Relaxed surfaces of N2LaCa2 (R-3m)

Miller indices refer to the conventional cell with roughly a = 3.7 Å, c = 28.0 Å. A slab's termination, or an adsorbate's site, needn't be the most stable one. Unless it was free, the lattice is the bulk crystal's, which may come from another functional.

A (0001) slab (4 Ca, 2 La and 4 N atoms), relaxed in r2SCAN+rVV10:
10
Lattice="3.6629 0 0 -1.8315 3.1722 0 0 0 30.6774" pbc="T T F"
Ca 0 0 7.91
N 1.831 1.057 9.046
La 0 2.115 10.683
N 0 0 12.151
Ca 1.831 1.057 13.468
Ca 0 2.115 17.21
N 0 0 18.526
La 1.831 1.057 19.995
N 0 2.115 21.631
Ca 0 0 22.768

A (01-15) slab (12 Ca, 6 La and 12 N atoms), relaxed in r2SCAN+rVV10:
30
Lattice="3.6629 0 0 1.8315 10.8574 0 0 0 30.483" pbc="T T F"
Ca 1.831 8.048 7.985
La 1.831 4.734 8.344
N 3.663 6.638 8.357
N 3.663 3.001 8.689
Ca 1.831 1.383 8.782
Ca 3.663 6.584 10.681
N 1.831 4.997 10.867
La 3.663 3.151 11.104
N 1.831 1.249 11.234
Ca 1.831 10.562 11.539
Ca 1.831 5.044 13.393
N 3.663 3.507 13.743
La 1.831 1.586 13.852
N 1.831 10.622 14.025
Ca 3.663 9.01 14.33
Ca 3.663 3.481 16.153
N 1.831 1.869 16.458
La 3.663 0.047 16.631
N 3.663 8.984 16.74
Ca 1.831 7.447 17.09
Ca 1.831 1.929 18.944
N 3.663 0.385 19.249
La 3.663 9.34 19.379
N 1.831 7.494 19.616
Ca 3.663 5.907 19.802
Ca 3.663 0.251 21.701
N 3.663 9.491 21.794
N 3.663 5.854 22.126
La 1.831 7.757 22.139
Ca 1.831 4.443 22.498

A (0 1 -1 11) slab (12 Ca, 6 La and 12 N atoms), relaxed in r2SCAN+rVV10:
30
Lattice="3.6629 0 0 1.8315 15.0073 0 0 0 27.2947" pbc="T T F"
Ca 3.663 4.461 7.895
N 1.831 5.93 8.358
La 3.663 7.735 8.698
N 1.831 9.442 9.386
Ca 3.663 10.95 9.567
Ca 1.831 1.818 9.817
N 3.663 3.327 10.042
La 1.831 5.233 10.68
N 3.663 6.987 11.112
Ca 1.831 8.589 11.559
Ca 1.831 14.317 11.827
N 1.831 0.931 12.115
La 3.663 2.719 12.641
N 1.831 4.517 13.212
Ca 3.663 6.118 13.509
Ca 3.663 11.859 13.786
N 1.831 13.46 14.083
La 1.831 0.251 14.654
N 3.663 2.039 15.179
Ca 1.831 3.66 15.468
Ca 1.831 9.388 15.735
N 3.663 10.991 16.183
La 1.831 12.745 16.615
N 3.663 14.651 17.252
Ca 3.663 1.152 17.478
Ca 3.663 7.028 17.728
N 1.831 8.536 17.909
La 3.663 10.242 18.596
N 1.831 12.047 18.936
Ca 3.663 13.517 19.4

A (1 0 -1 10) slab (12 Ca, 6 La and 12 N atoms), relaxed in r2SCAN+rVV10:
30
Lattice="3.6629 0 0 0 14.2035 0 0 0 33.1886" pbc="T T F"
Ca 0 0.03 8.102
N 1.831 0.269 9.489
Ca 1.831 2.527 9.997
La 0 14.063 11.4
N 0 2.529 11.56
Ca 0 4.942 12.088
N 1.831 14.163 13.071
La 1.831 2.318 13.442
N 1.831 5.057 13.636
Ca 1.831 7.378 14.195
Ca 0 13.825 14.737
N 0 2.147 15.302
La 0 4.702 15.556
N 0 7.391 15.799
Ca 0 9.849 16.303
Ca 1.831 2.027 16.886
N 1.831 4.485 17.389
La 1.831 7.174 17.633
N 1.831 9.729 17.886
Ca 1.831 12.255 18.451
Ca 0 4.498 18.994
N 0 6.819 19.552
La 0 9.558 19.747
N 0 11.916 20.118
Ca 1.831 6.934 21.101
N 1.831 9.347 21.629
La 1.831 12.017 21.789
Ca 0 9.349 23.191
N 0 11.607 23.699
Ca 1.831 11.846 25.087

A (10-17) slab (12 Ca, 6 La and 12 N atoms), relaxed in r2SCAN+rVV10:
30
Lattice="3.6629 0 0 -1.8315 12.0298 0 0 0 34.8949" pbc="T T F"
Ca 1.831 4.917 7.999
N 0 4.909 9.391
Ca 0 7.014 10.345
La 1.831 4.158 11.22
N 1.831 6.7 11.863
Ca 1.831 8.991 12.833
N 0 3.909 12.872
La 0 6.154 13.711
N 0 8.822 14.345
Ca 1.831 3.274 14.449
Ca 0 10.995 15.377
N 1.831 5.594 15.466
La 1.831 8.108 16.199
N 1.831 10.622 16.973
Ca 0 5.213 17.053
Ca 0 0.962 17.842
N 0 7.583 17.922
La 0 10.096 18.696
N 1.831 0.58 19.428
Ca 1.831 7.209 19.518
Ca 1.831 2.901 20.446
N 1.831 9.382 20.549
La 0 0.021 21.184
N 0 2.266 22.023
Ca 0 9.213 22.062
N 0 11.504 23.032
La 1.831 2.016 23.675
Ca 1.831 11.19 24.55
N 0 1.266 25.504
Ca 1.831 1.257 26.896

A (01-18) slab (12 Ca, 6 La and 12 N atoms), relaxed in r2SCAN+rVV10:
30
Lattice="3.6629 0 0 0 12.7078 0 0 0 28.0172" pbc="T T F"
Ca 0 5.176 7.868
N 1.831 6.717 8.073
La 0 8.542 8.124
Ca 0 11.862 8.446
N 1.831 10.365 8.519
Ca 1.831 2.898 10.175
N 0 4.475 10.172
La 1.831 6.398 10.488
N 0 8.237 10.623
Ca 1.831 9.861 10.796
Ca 0 0.786 12.544
N 1.831 2.43 12.601
La 0 4.263 12.825
N 1.831 6.146 13.106
Ca 0 7.752 13.13
N 0 0.265 14.911
Ca 1.831 11.366 14.887
La 1.831 2.148 15.192
N 0 3.981 15.416
Ca 1.831 5.625 15.473
Ca 0 9.258 17.222
N 1.831 10.882 17.394
La 0 0.013 17.529
N 1.831 1.936 17.846
Ca 0 3.513 17.842
N 0 8.754 19.498
Ca 1.831 7.257 19.571
La 1.831 10.577 19.893
N 0 12.402 19.945
Ca 1.831 1.235 20.149

A (01-12) slab (10 Ca, 5 La and 10 N atoms), relaxed in r2SCAN+rVV10:
25
Lattice="3.6629 0 0 0 9.7161 0 0 0 30.9437" pbc="T T F"
Ca 0 1.959 8.175
N 1.831 0.732 8.846
La 0 8.568 9.342
N 1.831 7.025 10.103
Ca 0 5.461 10.587
Ca 1.831 1.254 11.119
N 0 9.494 11.708
La 1.831 7.749 12.412
N 0 5.974 13.017
Ca 1.831 4.538 13.712
Ca 0 0.438 14.141
N 1.831 8.737 14.874
La 0 6.954 15.472
N 1.831 5.171 16.069
Ca 0 3.755 16.803
Ca 1.831 9.37 17.232
N 0 7.935 17.927
La 1.831 6.16 18.532
N 0 4.415 19.235
Ca 1.831 2.939 19.825
Ca 0 8.448 20.357
N 1.831 6.883 20.841
La 0 5.341 21.602
N 1.831 3.461 22.098
Ca 0 2.233 22.768

A (11-29) slab (14 Ca, 7 La and 14 N atoms), relaxed in r2SCAN+rVV10:
35
Lattice="6.3444 0 0 -1.0574 10.9599 0 0 0 27.9326" pbc="T T F"
Ca -0.403 5.762 7.903
N 4.068 6.577 8.74
La 2.156 8.13 9.19
Ca 3.036 4.752 9.466
N 0.98 5.908 9.832
N 0.214 9.233 10.173
Ca 4.757 10.567 10.422
La 5.315 7.284 10.737
Ca -0.113 3.945 11.049
N 3.264 8.679 11.287
N 4.134 4.875 11.683
Ca 1.256 9.716 12.11
La 2.133 6.344 12.38
Ca 3.129 2.975 12.651
N 0.077 7.66 13.173
N 1.037 4.109 13.256
Ca 4.357 8.808 13.68
La 5.287 5.451 13.966
Ca -0.127 2.094 14.252
N 3.192 6.793 14.676
N 4.153 3.242 14.759
Ca 1.101 7.927 15.282
La 2.096 4.558 15.553
Ca 2.974 1.186 15.823
N 0.095 6.027 16.249
N 0.966 2.223 16.645
Ca 4.343 6.957 16.884
La 5.259 3.618 17.196
Ca 5.817 0.335 17.511
N 4.016 1.669 17.759
N 3.25 4.994 18.101
Ca 1.194 6.15 18.467
La 2.073 2.772 18.743
N 0.162 4.325 19.192
Ca 4.632 5.14 20.029
